Relaxed crystal structures

LaAg2AlS4 (I222), relaxed in HSE06:
{"group": "I222", "cell": {"a": 6.844, "b": 7.031, "c": 7.247}, "sites": [["La", "2a", 0, 0, 0], ["Al", "2c", 0, 0, 0.5], ["Ag", "4j", 0, 0.5, 0.2139], ["S", "8k", 0.1892, 0.1851, 0.3216]]}

CsAgHfS3 (Cmcm), relaxed in HSE06:
{"group": "Cmcm", "cell": {"a": 3.852, "b": 15.699, "c": 10.144}, "sites": [["Cs", "4c", 0, 0.7394, 0.25], ["Ag", "4c", 0, 0.4489, 0.25], ["Hf", "4a", 0, 0, 0], ["S", "4c", 0, 0.0527, 0.25], ["S", "8f", 0, 0.39, 0.0272]]}

CsAgHfS3 (P21/m), relaxed in HSE06:
{"group": "P2_1/m", "cell": {"a": 8.918, "b": 3.869, "c": 9.949, "beta": 113.21}, "sites": [["Cs", "2e", 0.2398, 0.25, 0.2688], ["Ag", "2e", 0.0707, 0.25, 0.6086], ["Hf", "2e", 0.6803, 0.25, 0.1534], ["S", "2e", 0.1412, 0.25, 0.8771], ["S", "2e", 0.5245, 0.25, 0.8687], ["S", "2e", 0.7525, 0.25, 0.4223]]}

RbAgPtS3 (P21/m), relaxed in r2SCAN:
{"group": "P2_1/m", "cell": {"a": 8.135, "b": 3.778, "c": 9.696, "beta": 109.41}, "sites": [["Rb", "2e", 0.2717, 0.25, 0.3076], ["Ag", "2e", 0.0442, 0.25, 0.6037], ["Pt", "2e", 0.6555, 0.25, 0.1385], ["S", "2e", 0.159, 0.25, 0.8735], ["S", "2e", 0.5372, 0.25, 0.8793], ["S", "2e", 0.7268, 0.25, 0.4043]]}

RbAg2NbS4 (I-42m), relaxed in HSE06:
{"group": "I-42m", "cell": {"a": 6.798, "c": 9.093}, "sites": [["Rb", "2a", 0, 0, 0], ["Nb", "2b", 0, 0, 0.5], ["Ag", "4d", 0, 0.5, 0.25], ["S", "8i", 0.191, 0.191, 0.3516]]}

RaAg2GeS4 (I-42m), relaxed in HSE06:
{"group": "I-42m", "cell": {"a": 6.845, "c": 8.415}, "sites": [["Ra", "2a", 0, 0, 0], ["Ge", "2b", 0, 0, 0.5], ["Ag", "4d", 0, 0.5, 0.25], ["S", "8i", 0.187, 0.187, 0.3478]]}

RaAg2SiS4 (I-42m), relaxed in HSE06:
{"group": "I-42m", "cell": {"a": 6.776, "c": 8.341}, "sites": [["Ra", "2a", 0, 0, 0], ["Si", "2b", 0, 0, 0.5], ["Ag", "4d", 0, 0.5, 0.25], ["S", "8i", 0.182, 0.182, 0.3536]]}

RaAg2SiS4 (P3121), relaxed in HSE06:
{"group": "P3_121", "cell": {"a": 6.489, "c": 16.185}, "sites": [["Ra", "3b", 0.5551, 0, "5/6"], ["Si", "3a", 0.7192, 0, "1/3"], ["Ag", "6c", 0.6226, 0.9146, 0.0747], ["S", "6c", 0.4613, 0.4816, 0.1067], ["S", "6c", 0.2469, 0.9371, 0.0076]]}

RaAg2SiS4 (Ama2), relaxed in HSE06:
{"group": "Ama2", "cell": {"a": 10.668, "b": 10.539, "c": 6.868}, "sites": [["Ra", "4a", 0, 0, 0], ["Si", "4b", 0.25, 0.199, 0.5147], ["Ag", "8c", 0.1107, 0.3548, 0.0228], ["S", "8c", 0.0874, 0.2056, 0.3335], ["S", "4b", 0.25, 0.0321, 0.69], ["S", "4b", 0.25, 0.3627, 0.6946]]}
